Relaxed structures from a DFT study of acetylacetone (enol) adsorbed on bare NiSi(010), in the setting Pnma, whose b is the shortest axis

They can include metastable forms and reference structures, such as a clean host or a free molecule. Learned potentials proposed many of the starting structures, and made any amorphous part.

A slab (C5H8Ni40O2Si40), relaxed in r2SCAN+rVV10 with the first 32 atoms held:
95
Lattice="10.1792 0 0 0 11.0949 0 0 0 28" pbc="T T F"
Si 4.181 0.468 5
Si 9.271 0.468 5
Si 1.636 2.305 5
Si 6.726 2.305 5
Ni 5.048 3.819 5
Ni 10.138 3.819 5
Ni 2.503 4.502 5
Ni 7.593 4.502 5
Si 4.181 6.016 5
Si 9.271 6.016 5
Si 1.636 7.853 5
Si 6.726 7.853 5
Ni 5.048 9.367 5
Ni 10.138 9.367 5
Ni 2.503 10.049 5
Ni 7.593 10.049 5
Ni 2.586 1.046 6.674
Ni 7.676 1.046 6.674
Ni 0.041 1.728 6.674
Ni 5.131 1.728 6.674
Si 3.453 3.242 6.674
Si 8.543 3.242 6.674
Si 0.908 5.079 6.674
Si 5.998 5.079 6.674
Ni 2.586 6.593 6.674
Ni 7.676 6.593 6.674
Ni 0.041 7.276 6.674
Ni 5.131 7.276 6.674
Si 3.453 8.79 6.674
Si 8.543 8.79 6.674
Si 0.908 10.627 6.674
Si 5.998 10.627 6.674
Si 4.193 5.866 8.204
Si 9.259 5.858 8.195
Si 1.639 8.021 8.194
Si 6.71 8.008 8.216
Ni 2.473 4.423 8.347
Ni 2.489 10.137 8.339
Si 4.187 0.548 8.389
Si 9.274 0.567 8.435
Si 1.61 2.248 8.368
Si 6.721 2.212 8.412
Ni 5.037 3.734 8.369
Ni 10.11 3.73 8.379
Ni 7.563 4.404 8.363
Ni 5.004 9.47 8.401
Ni 10.114 9.471 8.388
Ni 7.577 10.144 8.383
Ni 2.587 6.612 9.621
Ni 0.041 7.247 9.628
Ni 7.669 6.602 9.664
Ni 5.106 7.27 9.68
Si 0.892 5.153 9.91
Si 5.966 5.163 9.928
Si 8.504 8.693 9.904
Si 3.363 8.733 9.98
Ni 2.578 1.111 10.061
Si 3.465 3.319 10.137
Ni 7.644 1.088 10.23
Ni 5.087 1.71 10.191
Si 8.615 3.283 10.173
Si 1.087 10.515 10.214
Si 5.974 10.618 10.194
Ni 0.053 1.655 10.275
Ni 2.469 4.91 11.5
Ni 7.587 4.883 11.497
Ni 10.109 8.928 11.456
Ni 4.989 9.05 11.488
Si 9.248 11.078 11.516
Si 6.681 2.738 11.589
Ni 4.97 4.141 11.586
Ni 10.155 4.084 11.591
Si 9.4 6.315 11.572
Si 4.272 6.364 11.612
Si 1.688 7.375 11.583
Si 6.761 7.513 11.573
Ni 7.508 9.721 11.569
Si 3.999 0.162 11.664
Si 1.724 2.61 11.713
Ni 2.41 9.578 11.826
O 2.268 1.863 13.131
C 3.291 0.853 13.364
H 0.879 1.127 13.719
C 2.638 10.636 13.78
O 0.391 0.316 14.006
H 4.707 2.315 14.042
C 1.319 10.448 14.125
H 10.07 8.874 14.233
H 3.332 9.89 14.157
C 4.246 1.393 14.405
H 5.041 0.67 14.605
H 1.522 8.417 14.772
C 0.785 9.218 14.763
H 3.718 1.605 15.339
H 0.485 9.457 15.788

A slab (C5H8Ni40O2Si40), relaxed in r2SCAN+rVV10 with the first 32 atoms held:
95
Lattice="10.1792 0 0 0 11.0949 0 0 0 28" pbc="T T F"
Si 4.181 0.468 5
Si 9.271 0.468 5
Si 1.636 2.305 5
Si 6.726 2.305 5
Ni 5.048 3.819 5
Ni 10.138 3.819 5
Ni 2.503 4.502 5
Ni 7.593 4.502 5
Si 4.181 6.016 5
Si 9.271 6.016 5
Si 1.636 7.853 5
Si 6.726 7.853 5
Ni 5.048 9.367 5
Ni 10.138 9.367 5
Ni 2.503 10.049 5
Ni 7.593 10.049 5
Ni 2.586 1.046 6.674
Ni 7.676 1.046 6.674
Ni 0.041 1.728 6.674
Ni 5.131 1.728 6.674
Si 3.453 3.242 6.674
Si 8.543 3.242 6.674
Si 0.908 5.079 6.674
Si 5.998 5.079 6.674
Ni 2.586 6.593 6.674
Ni 7.676 6.593 6.674
Ni 0.041 7.276 6.674
Ni 5.131 7.276 6.674
Si 3.453 8.79 6.674
Si 8.543 8.79 6.674
Si 0.908 10.627 6.674
Si 5.998 10.627 6.674
Si 4.179 5.846 8.185
Si 9.267 5.83 8.182
Si 1.626 8.034 8.193
Si 6.724 8.039 8.179
Ni 7.575 10.151 8.349
Si 4.181 0.577 8.438
Si 9.26 0.567 8.409
Si 1.626 2.204 8.419
Si 6.709 2.203 8.416
Ni 5.029 3.72 8.377
Ni 10.116 3.714 8.379
Ni 2.468 4.4 8.352
Ni 7.557 4.39 8.377
Ni 5.021 9.479 8.369
Ni 10.092 9.482 8.386
Ni 2.489 10.152 8.376
Ni 2.58 6.61 9.604
Ni 7.67 6.623 9.587
Ni 0.015 7.254 9.591
Ni 5.132 7.265 9.607
Si 0.873 5.168 9.906
Si 5.97 5.176 9.893
Si 3.428 8.705 9.901
Si 8.474 8.732 9.95
Ni 2.552 1.091 10.239
Ni 7.666 1.097 10.193
Ni 0.006 1.696 10.213
Si 3.498 3.296 10.164
Si 8.54 3.294 10.203
Si 6.124 10.517 10.212
Si 0.92 10.572 10.193
Ni 5.116 1.664 10.284
Ni 2.478 4.94 11.486
Ni 7.54 4.956 11.481
Ni 5.017 8.914 11.507
Ni 10.119 8.904 11.464
Si 4.154 0 11.591
Si 1.583 2.771 11.601
Ni 4.972 4.209 11.575
Ni 10.054 4.19 11.593
Si 4.264 6.435 11.581
Si 9.352 6.428 11.562
Si 6.809 7.417 11.569
Si 1.734 7.453 11.563
Ni 2.439 9.688 11.585
Si 9.241 0.075 11.675
Si 6.649 2.708 11.711
Ni 7.546 9.624 11.747
O 6.897 2.1 13.269
H 7.04 0.241 13.566
C 9.029 0.228 13.615
O 7.704 10.625 13.647
H 7.681 4.561 14.019
H 9.968 9.41 13.971
C 7.961 2.451 14.077
C 8.963 1.577 14.23
H 0.825 10.81 14.285
C 9.984 10.426 14.374
C 7.819 3.761 14.76
H 9.78 1.856 14.885
H 6.929 3.76 15.395
H 8.695 3.988 15.364
H 9.706 10.392 15.431

A slab (C5H8Ni40O2Si40), relaxed in r2SCAN+rVV10 with the first 32 atoms held:
95
Lattice="10.1792 0 0 0 11.0949 0 0 0 28" pbc="T T F"
Si 4.181 0.468 5
Si 9.271 0.468 5
Si 1.636 2.305 5
Si 6.726 2.305 5
Ni 5.048 3.819 5
Ni 10.138 3.819 5
Ni 2.503 4.502 5
Ni 7.593 4.502 5
Si 4.181 6.016 5
Si 9.271 6.016 5
Si 1.636 7.853 5
Si 6.726 7.853 5
Ni 5.048 9.367 5
Ni 10.138 9.367 5
Ni 2.503 10.049 5
Ni 7.593 10.049 5
Ni 2.586 1.046 6.674
Ni 7.676 1.046 6.674
Ni 0.041 1.728 6.674
Ni 5.131 1.728 6.674
Si 3.453 3.242 6.674
Si 8.543 3.242 6.674
Si 0.908 5.079 6.674
Si 5.998 5.079 6.674
Ni 2.586 6.593 6.674
Ni 7.676 6.593 6.674
Ni 0.041 7.276 6.674
Ni 5.131 7.276 6.674
Si 3.453 8.79 6.674
Si 8.543 8.79 6.674
Si 0.908 10.627 6.674
Si 5.998 10.627 6.674
Si 9.243 5.833 8.174
Si 4.204 5.86 8.2
Si 1.645 8.039 8.179
Si 6.696 8.024 8.206
Ni 2.479 4.419 8.349
Ni 2.496 10.147 8.345
Si 4.196 0.565 8.406
Si 9.264 0.568 8.433
Si 1.612 2.251 8.356
Ni 5.049 3.722 8.363
Ni 10.103 3.719 8.38
Ni 7.552 4.384 8.369
Ni 5.001 9.489 8.426
Ni 10.107 9.474 8.367
Ni 7.568 10.158 8.397
Si 6.732 2.174 8.455
Ni 0.031 7.242 9.549
Ni 2.591 6.616 9.585
Ni 7.652 6.606 9.637
Ni 5.102 7.276 9.685
Si 0.883 5.174 9.882
Si 5.956 5.159 9.926
Si 8.503 8.699 9.882
Si 3.347 8.734 9.995
Ni 2.563 1.121 10.058
Si 3.514 3.331 10.139
Ni 0.043 1.652 10.243
Ni 5.101 1.7 10.236
Si 8.599 3.273 10.177
Si 1.054 10.503 10.179
Si 5.999 10.628 10.237
Ni 7.69 1.087 10.338
Ni 10.099 8.85 11.418
Ni 2.472 4.937 11.472
Ni 7.582 4.889 11.484
Si 9.342 6.392 11.517
Ni 4.975 9.065 11.5
Si 1.67 2.721 11.568
Ni 4.987 4.15 11.613
Ni 10.113 4.161 11.576
Si 4.295 6.367 11.622
Si 1.673 7.322 11.551
Si 6.784 7.562 11.553
Ni 7.583 9.753 11.574
Si 3.924 0.146 11.671
Si 6.695 2.736 11.66
Si 9.413 11.086 11.732
Ni 2.344 9.539 11.86
O 2.077 1.863 13.129
O 0.172 0.285 13.241
H 1.181 1.371 13.28
C 3.145 0.806 13.358
C 1.049 10.386 13.671
C 2.411 10.63 13.722
H 9.725 8.873 13.941
H 4.505 2.268 14.123
H 2.989 9.943 14.332
C 4.038 1.336 14.449
C 0.403 9.3 14.468
H 4.835 0.614 14.645
H 1.109 8.503 14.695
H 3.483 1.515 15.374
H 0.033 9.739 15.402

A slab (C5H8Ni40O2Si40), relaxed in r2SCAN+rVV10 with the first 32 atoms held:
95
Lattice="10.1792 0 0 0 11.0949 0 0 0 28" pbc="T T F"
Si 4.181 0.468 5
Si 9.271 0.468 5
Si 1.636 2.305 5
Si 6.726 2.305 5
Ni 5.048 3.819 5
Ni 10.138 3.819 5
Ni 2.503 4.502 5
Ni 7.593 4.502 5
Si 4.181 6.016 5
Si 9.271 6.016 5
Si 1.636 7.853 5
Si 6.726 7.853 5
Ni 5.048 9.367 5
Ni 10.138 9.367 5
Ni 2.503 10.049 5
Ni 7.593 10.049 5
Ni 2.586 1.046 6.674
Ni 7.676 1.046 6.674
Ni 0.041 1.728 6.674
Ni 5.131 1.728 6.674
Si 3.453 3.242 6.674
Si 8.543 3.242 6.674
Si 0.908 5.079 6.674
Si 5.998 5.079 6.674
Ni 2.586 6.593 6.674
Ni 7.676 6.593 6.674
Ni 0.041 7.276 6.674
Ni 5.131 7.276 6.674
Si 3.453 8.79 6.674
Si 8.543 8.79 6.674
Si 0.908 10.627 6.674
Si 5.998 10.627 6.674
Si 4.181 5.846 8.189
Si 9.263 5.841 8.19
Si 1.629 8.027 8.194
Si 6.725 8.027 8.187
Si 4.176 0.578 8.434
Si 9.256 0.562 8.405
Si 1.625 2.209 8.411
Si 6.717 2.197 8.428
Ni 5.036 3.718 8.375
Ni 10.116 3.722 8.375
Ni 2.471 4.399 8.363
Ni 7.56 4.393 8.383
Ni 5.017 9.474 8.366
Ni 10.097 9.473 8.37
Ni 7.574 10.147 8.357
Ni 2.485 10.151 8.384
Ni 2.581 6.608 9.615
Ni 7.671 6.625 9.623
Ni 0.024 7.258 9.608
Ni 5.13 7.261 9.615
Si 0.868 5.174 9.908
Si 5.969 5.17 9.903
Si 3.422 8.698 9.907
Si 8.495 8.73 9.931
Ni 2.54 1.094 10.233
Ni 7.67 1.093 10.225
Ni 0.011 1.694 10.185
Si 3.526 3.304 10.164
Si 8.542 3.284 10.194
Si 0.9 10.567 10.18
Si 6.093 10.55 10.175
Ni 5.12 1.667 10.283
Si 1.574 2.79 11.544
Ni 2.486 4.936 11.479
Ni 7.545 4.919 11.485
Ni 5.03 8.929 11.487
Ni 10.088 8.918 11.491
Si 4.123 11.077 11.536
Ni 4.996 4.187 11.596
Ni 10.047 4.201 11.595
Si 4.287 6.416 11.584
Si 9.329 6.433 11.577
Si 1.709 7.449 11.567
Si 6.832 7.465 11.601
Ni 2.413 9.681 11.584
Si 9.263 0.1 11.722
Ni 7.541 9.706 11.667
Si 6.679 2.678 11.755
O 7.047 2.151 13.318
C 9.452 0.616 13.595
H 8.928 2.493 13.665
H 1.348 0.104 13.874
H 4.842 0.816 13.894
C 6.974 0.943 13.95
O 9.731 1.988 13.866
C 8.085 0.184 14.07
H 0.234 9.847 14.14
C 0.372 10.92 14.283
C 5.668 0.665 14.6
H 8.012 10.356 14.636
H 5.62 10.743 14.985
H 0.366 0.052 15.353
H 5.51 1.373 15.419

A slab (C5H8Ni40O2Si40), relaxed in rev-vdW-DF2 with the first 32 atoms held:
95
Lattice="10.2708 0 0 0 11.1947 0 0 0 28.252" pbc="T T F"
Si 4.219 0.472 5.045
Si 9.354 0.472 5.045
Si 1.651 2.326 5.045
Si 6.787 2.326 5.045
Ni 5.093 3.853 5.045
Ni 10.229 3.853 5.045
Ni 2.526 4.543 5.045
Ni 7.661 4.543 5.045
Si 4.219 6.07 5.045
Si 9.354 6.07 5.045
Si 1.651 7.924 5.045
Si 6.787 7.924 5.045
Ni 5.093 9.451 5.045
Ni 10.229 9.451 5.045
Ni 2.526 10.139 5.045
Ni 7.661 10.139 5.045
Ni 2.609 1.055 6.734
Ni 7.745 1.055 6.734
Ni 0.041 1.744 6.734
Ni 5.177 1.744 6.734
Si 3.484 3.271 6.734
Si 8.62 3.271 6.734
Si 0.916 5.125 6.734
Si 6.052 5.125 6.734
Ni 2.609 6.652 6.734
Ni 7.745 6.652 6.734
Ni 0.041 7.341 6.734
Ni 5.177 7.341 6.734
Si 3.484 8.869 6.734
Si 8.62 8.869 6.734
Si 0.916 10.723 6.734
Si 6.052 10.723 6.734
Si 4.238 5.94 8.295
Si 9.309 5.912 8.264
Si 1.65 8.089 8.266
Si 6.744 8.064 8.303
Si 1.613 2.275 8.425
Ni 5.093 3.77 8.427
Ni 10.193 3.766 8.445
Ni 7.621 4.434 8.439
Ni 2.505 4.465 8.418
Ni 10.2 9.553 8.436
Ni 2.516 10.225 8.414
Si 4.219 0.562 8.474
Si 9.337 0.565 8.498
Si 6.777 2.204 8.518
Ni 5.047 9.561 8.492
Ni 7.637 10.235 8.454
Ni 2.614 6.677 9.706
Ni 0.027 7.306 9.672
Ni 7.717 6.673 9.789
Ni 5.146 7.339 9.841
Si 0.899 5.213 9.964
Si 6.027 5.187 10.019
Si 8.585 8.794 9.969
Ni 2.582 1.128 10.134
Si 3.388 8.821 10.088
Si 8.68 3.292 10.242
Si 3.547 3.36 10.211
Ni 0.045 1.664 10.318
Ni 5.148 1.716 10.305
Si 1.063 10.597 10.256
Si 6.071 10.734 10.279
Ni 7.768 1.095 10.39
Ni 10.191 8.96 11.518
Ni 7.661 4.856 11.588
Ni 2.49 4.959 11.582
Si 9.416 6.402 11.638
Ni 5.015 9.245 11.597
Si 1.681 2.732 11.651
Ni 5.049 4.124 11.7
Ni 10.206 4.172 11.664
Si 1.689 7.422 11.677
Si 6.816 7.717 11.676
Ni 7.654 9.887 11.668
Si 9.502 0.012 11.827
Si 3.957 0.195 11.77
Si 6.766 2.698 11.771
Si 4.356 6.329 11.757
Ni 2.369 9.656 11.961
O 2.089 1.889 13.242
O 0.192 0.304 13.356
H 1.176 1.379 13.386
C 3.161 0.839 13.466
C 1.074 10.495 13.775
C 2.443 10.747 13.823
H 9.836 8.972 14.061
H 4.531 2.31 14.229
H 3.031 10.063 14.443
C 4.064 1.368 14.556
C 0.432 9.407 14.583
H 4.869 0.642 14.75
H 1.146 8.605 14.808
H 3.509 1.545 15.492
H 0.066 9.848 15.527

A slab (C5H8Ni40O2Si40), relaxed in vdW-DF2 with the first 32 atoms held:
95
Lattice="10.5823 0 0 0 11.5342 0 0 0 29.1088" pbc="T T F"
Si 4.347 0.486 5.198
Si 9.638 0.486 5.198
Si 1.701 2.396 5.198
Si 6.992 2.396 5.198
Ni 5.248 3.97 5.198
Ni 10.54 3.97 5.198
Ni 2.602 4.68 5.198
Ni 7.894 4.68 5.198
Si 4.347 6.254 5.198
Si 9.638 6.254 5.198
Si 1.701 8.164 5.198
Si 6.992 8.164 5.198
Ni 5.248 9.738 5.198
Ni 10.54 9.738 5.198
Ni 2.602 10.447 5.198
Ni 7.894 10.447 5.198
Ni 2.688 1.087 6.938
Ni 7.98 1.087 6.938
Ni 0.043 1.796 6.938
Ni 5.334 1.796 6.938
Si 3.59 3.37 6.938
Si 8.881 3.37 6.938
Si 0.944 5.28 6.938
Si 6.236 5.28 6.938
Ni 2.688 6.854 6.938
Ni 7.98 6.854 6.938
Ni 0.043 7.564 6.938
Ni 5.334 7.564 6.938
Si 3.59 9.138 6.938
Si 8.881 9.138 6.938
Si 0.944 11.048 6.938
Si 6.236 11.048 6.938
Si 1.66 2.399 8.63
Si 4.342 6.201 8.62
Si 9.56 6.169 8.565
Si 6.945 8.213 8.626
Si 1.69 8.258 8.582
Ni 2.621 10.469 8.641
Ni 7.895 10.469 8.648
Si 4.347 0.512 8.696
Si 9.616 0.514 8.699
Si 6.949 2.353 8.706
Ni 5.268 3.976 8.664
Ni 10.53 3.95 8.662
Ni 2.619 4.62 8.681
Ni 7.877 4.606 8.673
Ni 5.247 9.813 8.716
Ni 10.537 9.815 8.683
Ni 10.562 7.526 10.106
Ni 2.675 6.905 10.201
Si 0.926 5.396 10.268
Ni 7.936 6.923 10.338
Ni 5.308 7.54 10.337
Si 8.819 9.079 10.291
Ni 2.672 1.161 10.374
Si 8.923 3.309 10.434
Si 6.266 5.342 10.378
Si 3.556 9.064 10.351
Ni 7.973 1.159 10.508
Si 3.685 3.362 10.457
Si 1.071 11.041 10.453
Si 6.299 11.09 10.455
Ni 0.028 1.685 10.558
Ni 5.299 1.703 10.579
Ni 10.518 9.543 11.704
Ni 2.58 4.868 11.797
Si 1.726 2.716 11.893
Ni 10.531 4.118 11.857
Ni 7.946 4.749 11.89
Ni 5.145 9.774 11.886
Ni 7.928 10.391 11.938
Ni 5.261 4.077 11.959
Si 9.732 6.293 12.028
Si 7.002 2.623 12.119
Si 4.406 6.227 12.08
Si 1.484 7.835 12.085
Si 6.944 8.3 12.062
Ni 2.464 10.026 12.069
Si 9.821 0.16 12.243
Si 4.003 0.28 12.163
O 2.173 2.081 13.62
O 0.083 0.515 13.81
C 3.159 0.891 13.902
H 1.281 1.789 13.958
C 0.946 11.127 14.417
C 2.304 11.278 14.405
H 10.126 9.496 14.535
H 4.656 2.293 14.6
C 4.12 1.417 14.969
H 2.864 10.548 14.979
H 4.857 0.642 15.202
C 0.249 10.029 15.178
H 0.961 9.313 15.588
H 3.589 1.681 15.889
H 10.255 10.472 15.997
